Relaxed surfaces of Ta7Li2Se12 (P-31m)

Miller indices refer to the conventional cell with roughly a = 6.0 Å, c = 13.3 Å. A slab's termination, or an adsorbate's site, needn't be the most stable one. Unless it was free, the lattice is the bulk crystal's, which may come from another functional.

A (2-1-11) slab (8 Li, 48 Se and 28 Ta atoms, net moment 3.7 μB), relaxed in r2SCAN:
84
Lattice="10.4288 0 0 -5.2117 13.7315 0 0 0 28.3847" pbc="T T F"
Se 0 10.357 7.418
Se 5.214 7.735 7.535
Se -0.002 1.573 9.095
Se -1.723 13.487 9.121
Se 1.725 13.486 9.122
Ta 0 8.738 9.362
Se -1.808 6.78 9.526
Se 1.809 6.779 9.526
Ta 3.807 8.423 9.471
Ta 6.621 8.423 9.471
Ta 0 11.617 9.548
Se 3.458 2.981 9.772
Se 6.968 2.98 9.772
Se -1.922 10.032 10.446
Se 1.922 10.032 10.446
Se 5.215 10.255 10.43
Ta 5.213 1.147 10.534
Ta 1.878 1.181 10.671
Ta 8.548 1.181 10.672
Li 5.214 4.506 10.948
Li 1.902 4.627 11.064
Li 8.525 4.626 11.063
Ta -1.729 7.904 11.993
Ta 1.729 7.904 11.993
Ta 5.215 7.988 11.953
Se 0.001 12.838 12.137
Se -3.455 12.852 12.111
Se 3.457 12.852 12.111
Se 0 6.019 12.553
Se 3.507 6.069 12.566
Se 6.922 6.069 12.566
Se 5.213 2.415 12.813
Se 1.691 2.467 12.846
Se 8.734 2.467 12.847
Ta 5.215 11.094 12.831
Se 0 9.298 13.27
Ta 3.468 0.576 13.416
Ta 6.957 0.576 13.416
Se -3.44 9.274 13.401
Se 3.44 9.275 13.401
Ta -0.002 0.573 13.478
Li 3.446 3.895 14.192
Li 6.981 3.895 14.193
Ta 0 7.217 14.906
Ta 3.47 7.214 14.969
Ta 6.959 7.213 14.969
Se -1.774 12.247 14.983
Se 1.775 12.247 14.984
Se 5.215 12.223 15.115
Se -1.693 5.323 15.538
Se 1.693 5.323 15.538
Se 5.214 5.375 15.571
Ta 0 10.427 15.554
Se 3.505 1.721 15.819
Se 6.92 1.721 15.819
Se -0.002 1.77 15.832
Se 5.215 8.684 16.248
Se -1.758 8.67 16.274
Se 1.759 8.67 16.274
Ta 0.001 13.533 16.432
Ta -3.485 13.617 16.392
Ta 3.487 13.617 16.392
Li 1.902 3.164 17.322
Li 8.525 3.163 17.321
Li 5.213 3.283 17.437
Ta -1.88 6.609 17.713
Ta 1.879 6.609 17.713
Ta 5.214 6.642 17.851
Se -3.292 11.49 17.939
Se 3.293 11.49 17.938
Se 0.001 11.266 17.955
Se 3.459 4.809 18.613
Se 6.969 4.809 18.613
Ta 5.215 9.905 18.837
Se 1.807 1.01 18.859
Se 8.618 1.01 18.859
Ta -1.406 13.098 18.914
Ta 1.408 13.098 18.913
Ta 5.215 12.783 19.023
Se 0 6.217 19.289
Se 3.49 8.036 19.262
Se 6.938 8.034 19.264
Se 5.213 0.054 20.85
Se 5.215 11.165 20.967

A (2-1-12) slab (8 Li, 48 Se and 28 Ta atoms, net moment 3.9 μB), relaxed in r2SCAN with the first 30 atoms held:
84
Lattice="10.4288 0 0 0.0031 14.6883 0 0 0 28.1638" pbc="T T F"
Se 3.453 10.398 12.439
Se 6.977 10.398 12.439
Se 10.429 10.381 12.477
Li 3.475 1.174 12.708
Li 6.952 1.173 12.71
Ta 5.215 8.518 12.709
Se 0.001 6.655 12.941
Se 3.453 6.638 12.979
Se 6.977 6.638 12.979
Se 3.488 13.424 13.822
Se 6.941 13.424 13.822
Se 10.429 13.432 13.803
Ta 1.739 11.499 14.049
Ta 5.215 11.496 14.048
Ta 8.691 11.499 14.049
Ta 0 4.305 14.116
Ta 3.477 4.303 14.115
Ta 6.953 4.303 14.115
Se 1.727 2.377 14.342
Se 8.703 2.378 14.342
Se 5.215 2.369 14.36
Se 5.215 9.147 15.222
Se 1.762 9.164 15.185
Se 8.667 9.164 15.185
Ta 10.429 7.284 15.455
Li 1.741 14.627 15.456
Li 8.692 14.628 15.454
Se 1.762 5.404 15.725
Se 5.215 5.421 15.687
Se 8.667 5.404 15.725
Se 0.002 8.917 7.404
Se 5.216 4.925 8.72
Se 1.843 5.237 8.773
Se 8.59 5.237 8.771
Ta 0.002 7.029 9.066
Ta 3.849 6.861 9.548
Ta 6.584 6.862 9.539
Se 1.747 11.658 9.64
Se 8.681 11.656 9.642
Ta 0.001 9.793 9.727
Se 5.216 9.005 9.809
Se 5.214 13.628 10.019
Li 1.791 2.488 10.063
Li 8.64 2.486 10.064
Se 1.803 8.098 10.557
Se 8.628 8.096 10.555
Se 1.771 14.664 10.98
Se 8.658 14.664 10.979
Ta 10.429 12.722 11.316
Ta 5.216 5.4 11.441
Ta 1.705 5.547 11.41
Ta 8.724 5.547 11.409
Ta 3.372 12.708 11.411
Ta 7.056 12.708 11.411
Se 3.453 3.53 11.591
Se 6.978 3.529 11.591
Se 0 3.579 11.561
Se 5.215 12.222 16.603
Se 1.762 12.272 16.572
Se 8.666 12.272 16.573
Ta 10.428 10.401 16.723
Ta 1.843 3.093 16.753
Ta 5.216 3.08 16.848
Ta 8.588 3.093 16.753
Ta 3.51 10.255 16.754
Ta 6.92 10.255 16.755
Se 3.444 1.137 17.184
Se 6.987 1.138 17.185
Se 3.413 7.703 17.607
Se 7.016 7.705 17.609
Se 0.001 2.174 18.145
Li 3.425 13.313 18.1
Li 7.004 13.316 18.1
Ta 5.214 6.008 18.437
Se 10.428 6.797 18.355
Se 3.468 4.144 18.523
Se 6.963 4.146 18.522
Ta 1.367 8.941 18.616
Ta 9.06 8.939 18.624
Ta 5.214 8.773 19.098
Se 3.372 10.564 19.391
Se 7.054 10.565 19.393
Se 10.428 10.876 19.444
Se 5.213 6.885 20.76

A (11-20) slab (8 Li, 48 Se and 28 Ta atoms, net moment 3.5 μB), relaxed in r2SCAN:
84
Lattice="10.4288 0 0 0.0022 13.3972 0 0 0 28.0003" pbc="T T F"
Se 10.429 11.423 7.504
Se 5.213 3.159 7.955
Se 1.762 4.741 8.323
Se 8.664 4.742 8.324
Se 1.723 1.44 8.423
Se 8.703 1.44 8.422
Se 5.214 8.345 8.617
Li 3.255 6.62 9.243
Li 7.171 6.62 9.244
Ta 10.429 13.162 9.304
Ta 10.427 3.144 9.463
Ta 3.327 3.219 9.57
Ta 7.099 3.219 9.57
Ta 10.429 10.317 9.753
Ta 3.82 9.942 10.071
Ta 6.608 9.942 10.071
Se 1.749 8.414 10.432
Se 8.679 8.414 10.432
Se 5.214 11.987 10.407
Se 1.932 11.771 10.529
Se 8.496 11.77 10.529
Se 10.428 4.877 11.388
Se 3.522 4.958 11.414
Se 6.904 4.959 11.414
Se 3.455 1.535 11.451
Se 6.971 1.534 11.451
Se 10.427 1.518 11.494
Ta 1.75 3.242 12.413
Ta 8.676 3.242 12.413
Ta 5.213 3.251 12.457
Li 1.725 6.676 12.465
Li 8.703 6.676 12.465
Ta 5.214 10.194 12.517
Ta 5.213 0.011 12.556
Ta 1.749 10.115 12.559
Ta 8.679 10.114 12.559
Se 3.516 8.467 13.539
Se 6.913 8.467 13.539
Se 10.429 11.777 13.456
Se 10.429 8.44 13.554
Se 3.441 11.806 13.597
Se 6.988 11.806 13.597
Se 1.772 1.589 14.404
Se 8.654 1.59 14.403
Se 5.213 4.955 14.447
Se 5.213 1.618 14.544
Se 1.697 4.928 14.462
Se 8.729 4.928 14.461
Ta 3.464 3.281 15.441
Ta 6.963 3.281 15.441
Ta 10.429 13.385 15.444
Ta 10.428 3.202 15.483
Li 3.489 6.719 15.535
Li 6.939 6.719 15.536
Ta 10.429 10.145 15.543
Ta 3.463 10.153 15.587
Ta 6.966 10.153 15.587
Se 1.758 11.861 16.55
Se 5.215 11.877 16.506
Se 8.671 11.861 16.55
Se 1.692 8.437 16.587
Se 8.738 8.437 16.587
Se 5.215 8.518 16.613
Se 3.281 1.625 17.471
Se 7.146 1.625 17.472
Se 10.428 1.408 17.593
Se 3.464 4.981 17.568
Se 6.963 4.981 17.568
Ta 1.393 3.453 17.929
Ta 9.034 3.453 17.929
Ta 5.213 3.079 18.248
Ta 1.886 10.177 18.43
Ta 8.543 10.176 18.43
Ta 5.215 10.251 18.537
Ta 5.213 0.234 18.696
Li 1.958 6.776 18.757
Li 8.471 6.775 18.757
Se 10.428 5.05 19.383
Se 3.491 11.955 19.577
Se 6.939 11.955 19.578
Se 3.452 8.654 19.677
Se 6.978 8.654 19.677
Se 10.429 10.236 20.045
Se 5.213 1.973 20.496

A (10-12) slab (6 Li, 36 Se and 21 Ta atoms, net moment 2.1 μB), relaxed in r2SCAN with the first 28 atoms held:
63
Lattice="6.0213 0 0 0.0025 16.9769 0 0 0 28.7142" pbc="T T F"
Ta 3.013 6.926 11.664
Se 5.006 12.92 11.895
Se 4.01 4.539 12.023
Ta 0.003 10.572 12.3
Se 2.016 16.606 12.577
Se 1.02 8.224 12.705
Ta 3.013 14.219 12.936
Ta 0.003 5.859 13.036
Se 2.037 11.838 13.285
Se 1.02 3.479 13.386
Li 0.001 1.017 13.67
Se 4.031 7.186 14.039
Se 5.027 15.524 13.966
Ta 0.002 13.15 14.306
Ta 3.013 4.793 14.408
Se 4.01 2.418 14.748
Se 5.006 10.756 14.676
Li 3.014 16.925 15.044
Se 1.996 14.464 15.329
Se 0.979 6.104 15.429
Ta 3.013 12.084 15.679
Ta 0.003 3.724 15.778
Se 1.995 9.718 16.009
Se 1 1.337 16.138
Ta 3.013 7.37 16.414
Se 5.027 13.403 16.691
Se 4.031 5.022 16.819
Ta 0.002 11.016 17.05
Se 1.231 16.718 6.52
Se 4.852 2.358 7.638
Ta 3.147 0.616 7.831
Se 4.394 15.367 8.114
Ta 1.068 15.165 8.583
Ta 6.011 0.372 9.097
Se 3.929 6.913 9.213
Li 3.387 4.361 9.365
Se 2.011 1.832 9.757
Se 0.839 10.219 9.876
Ta 3.001 16.355 10.235
Se 0.967 5.718 10.549
Ta 5.777 8.064 10.516
Se 2.019 13.844 10.511
Li 0.069 3.251 11.011
Se 4.974 0.721 11.349
Se 3.871 9.408 11.465
Ta 0.075 15.313 11.547
Ta 2.979 2.655 17.159
Se 5.169 8.529 17.227
Se 4.032 0.243 17.387
Li 2.998 14.672 17.787
Se 0.993 3.945 18.198
Ta 3.264 9.86 18.196
Se 2.056 12.211 18.165
Ta 6.005 1.565 18.478
Se 2.172 7.721 18.83
Se 1.006 16.067 18.804
Li 5.689 13.504 19.28
Se 5.122 10.995 19.498
Se 4.038 2.881 19.553
Ta 3.167 0.517 19.733
Ta 5.687 16.829 20.736
Se 3.831 15.171 20.792
Se 1.179 1.765 21.116

A (2-1-13) slab (10 Li, 60 Se and 35 Ta atoms, net moment 3.4 μB), relaxed in r2SCAN with the first 49 atoms held:
105
Lattice="10.4288 0 0 -5.2108 16.1574 0 0 0 28.7445" pbc="T T F"
Se -1.76 9.211 11.823
Se 1.764 9.211 11.823
Se 5.217 9.234 11.789
Ta 0.002 11.109 11.876
Se -1.76 13.008 11.93
Se 1.764 13.008 11.93
Se 5.216 12.985 11.964
Se 3.49 4.781 12.442
Se 6.943 4.781 12.442
Se 0.002 4.77 12.459
Ta -1.736 6.717 12.545
Ta 1.74 6.717 12.545
Ta 5.216 6.719 12.547
Li 3.476 2.19 13.123
Li 6.953 2.189 13.125
Ta -3.474 13.819 13.703
Ta 0.002 13.817 13.702
Ta 3.478 13.819 13.703
Se -1.725 15.755 13.806
Se 1.728 15.755 13.806
Se 5.216 15.766 13.79
Se 3.454 7.528 14.319
Se 6.978 7.528 14.319
Se 0.002 7.551 14.285
Ta 5.216 9.427 14.372
Se -3.451 11.325 14.426
Se 3.454 11.325 14.426
Se 0.002 11.302 14.46
Se 1.728 3.098 14.938
Se 8.704 3.098 14.938
Se 5.216 3.087 14.955
Ta 0.001 5.036 15.043
Ta 3.478 5.034 15.041
Ta 6.954 5.034 15.041
Li 1.738 0.506 15.621
Li 8.69 0.507 15.619
Ta -1.737 12.136 16.199
Ta 1.74 12.136 16.199
Ta 5.216 12.134 16.198
Se -3.487 14.072 16.302
Se 0.002 14.083 16.286
Se 3.489 14.072 16.302
Se -1.761 5.845 16.815
Se 1.763 5.845 16.815
Se 5.216 5.868 16.781
Ta 0.001 7.744 16.868
Se -1.761 9.642 16.922
Se 1.763 9.642 16.922
Se 5.215 9.619 16.956
Se -0.328 9.592 6.04
Se 6.998 7.926 7.374
Se 3.435 8.242 7.409
Se -3.57 11.884 7.559
Ta 1.309 9.551 7.871
Ta -1.977 9.883 7.936
Ta 5.512 9.833 8.17
Se 3.467 10.946 9.285
Se -0.09 11.067 9.338
Se 3.578 14.615 9.347
Ta 5.304 12.814 9.407
Se 0.03 14.777 9.443
Se -3.439 14.683 9.512
Se -1.688 6.422 9.918
Se 1.721 6.448 9.92
Se 5.194 6.391 9.976
Ta 6.933 8.322 10.045
Ta 0.011 8.431 10.035
Ta 3.477 8.341 10.088
Li 1.809 3.831 10.792
Li 8.622 3.845 10.771
Se 8.657 1.247 11.062
Se 1.783 1.271 11.145
Ta -1.623 15.527 11.234
Ta 1.683 15.499 11.208
Ta 5.214 15.502 11.211
Se 5.242 1.36 11.322
Se 0.001 1.313 17.408
Se 3.425 1.344 17.443
Se 7.006 1.345 17.442
Ta 5.216 3.244 17.5
Ta 1.691 3.297 17.513
Ta 8.74 3.299 17.512
Li -1.767 15.088 17.815
Li 1.769 15.089 17.814
Ta 0.001 10.884 18.437
Ta 3.509 10.85 18.46
Ta 6.923 10.85 18.459
Se 5.216 12.807 18.835
Se -1.726 12.758 18.851
Se 1.729 12.758 18.851
Ta 5.216 5.785 19.233
Se 0.001 3.929 19.297
Se 0.002 7.072 19.305
Se 3.564 3.832 19.363
Se 6.867 3.832 19.363
Ta -1.723 8.986 19.568
Ta 1.725 8.987 19.568
Ta 5.216 8.964 19.756
Se 3.396 7.11 20.247
Se 7.036 7.11 20.247
Li -3.41 12.798 20.641
Li 3.414 12.798 20.641
Se 0.001 10.206 21.004
Se 3.46 10.36 21.06
Se 6.972 10.36 21.06

A (2-1-14) slab (10 Li, 60 Se and 35 Ta atoms, net moment 3 μB), relaxed in r2SCAN with the first 63 atoms held:
105
Lattice="10.4288 0 0 0.0041 18.0139 0 0 0 28.9657" pbc="T T F"
Se 0.002 3.605 11.943
Se 3.49 3.619 11.928
Se 6.943 3.619 11.928
Se 1.764 8.092 11.928
Se 5.217 8.119 11.897
Se 8.669 8.092 11.928
Li 3.476 0.958 12.243
Li 6.953 0.957 12.245
Ta 0.002 9.965 12.244
Ta 1.741 14.407 12.19
Ta 5.217 14.406 12.189
Ta 8.693 14.407 12.19
Ta 1.74 5.522 12.298
Ta 5.216 5.523 12.3
Ta 8.693 5.522 12.298
Se 10.431 16.324 12.546
Se 1.764 11.837 12.56
Se 5.216 11.81 12.591
Se 8.669 11.837 12.56
Se 3.49 16.31 12.561
Se 6.943 16.31 12.561
Se 0.002 6.107 14.136
Se 1.728 1.606 14.166
Se 5.216 1.593 14.181
Se 8.704 1.606 14.166
Se 3.454 6.079 14.167
Se 6.978 6.079 14.167
Ta 0.002 12.393 14.427
Ta 3.478 12.395 14.429
Ta 6.954 12.395 14.429
Ta 0.001 3.511 14.538
Ta 3.478 3.509 14.537
Ta 6.954 3.509 14.537
Ta 5.216 7.952 14.483
Li 1.743 16.958 14.484
Li 8.694 16.96 14.482
Se 0.002 9.797 14.83
Se 3.454 9.825 14.799
Se 6.978 9.825 14.799
Se 1.728 14.298 14.799
Se 5.216 14.311 14.784
Se 8.704 14.298 14.799
Se 1.763 4.067 16.406
Se 5.216 4.095 16.375
Se 8.668 4.067 16.406
Se 0.005 17.595 16.42
Se 3.493 17.608 16.405
Se 6.946 17.608 16.405
Ta 0.001 5.94 16.722
Ta 1.74 10.383 16.668
Ta 5.216 10.381 16.666
Ta 8.692 10.383 16.668
Li 3.479 14.948 16.721
Li 6.956 14.946 16.722
Ta 1.739 1.497 16.776
Ta 5.215 1.499 16.777
Ta 8.692 1.497 16.776
Se 1.763 7.813 17.038
Se 8.668 7.813 17.038
Se 3.489 12.286 17.038
Se 6.942 12.286 17.038
Se 10.43 12.299 17.023
Se 5.215 7.785 17.068
Se 3.546 7.558 7.366
Se 6.888 7.558 7.366
Se 0.003 7.925 7.467
Se 3.52 11.271 8.227
Se 6.915 11.271 8.231
Ta 2.131 9.221 8.485
Ta 8.304 9.221 8.484
Ta 5.217 9.255 8.474
Se 1.704 5.546 9.699
Se 5.216 5.468 9.692
Se 8.729 5.547 9.699
Se 0.002 10.23 9.711
Ta 5.217 12.037 10.006
Ta 3.487 7.39 10.074
Ta 6.945 7.39 10.073
Ta 0.002 7.477 10.077
Se 3.565 13.96 10.293
Se 6.869 13.959 10.294
Se 0.003 13.917 10.374
Se 0.001 1.876 18.61
Li 1.746 12.844 18.606
Li 8.687 12.844 18.605
Se 3.571 1.769 18.706
Se 6.859 1.767 18.706
Ta 0.001 8.826 18.703
Ta 3.507 8.791 18.723
Ta 6.924 8.791 18.722
Ta 5.216 3.734 18.817
Se 0.002 4.935 19.034
Se 1.724 10.61 19.421
Se 8.708 10.61 19.421
Se 5.216 10.689 19.384
Ta 1.729 6.798 19.561
Ta 8.704 6.798 19.561
Ta 5.217 6.758 19.749
Se 3.388 4.858 20.031
Se 7.045 4.857 20.026
Se 0.002 7.809 21.148
Se 3.458 7.952 21.235
Se 6.974 7.952 21.235
Li 3.441 10.386 21.156
Li 6.991 10.386 21.156
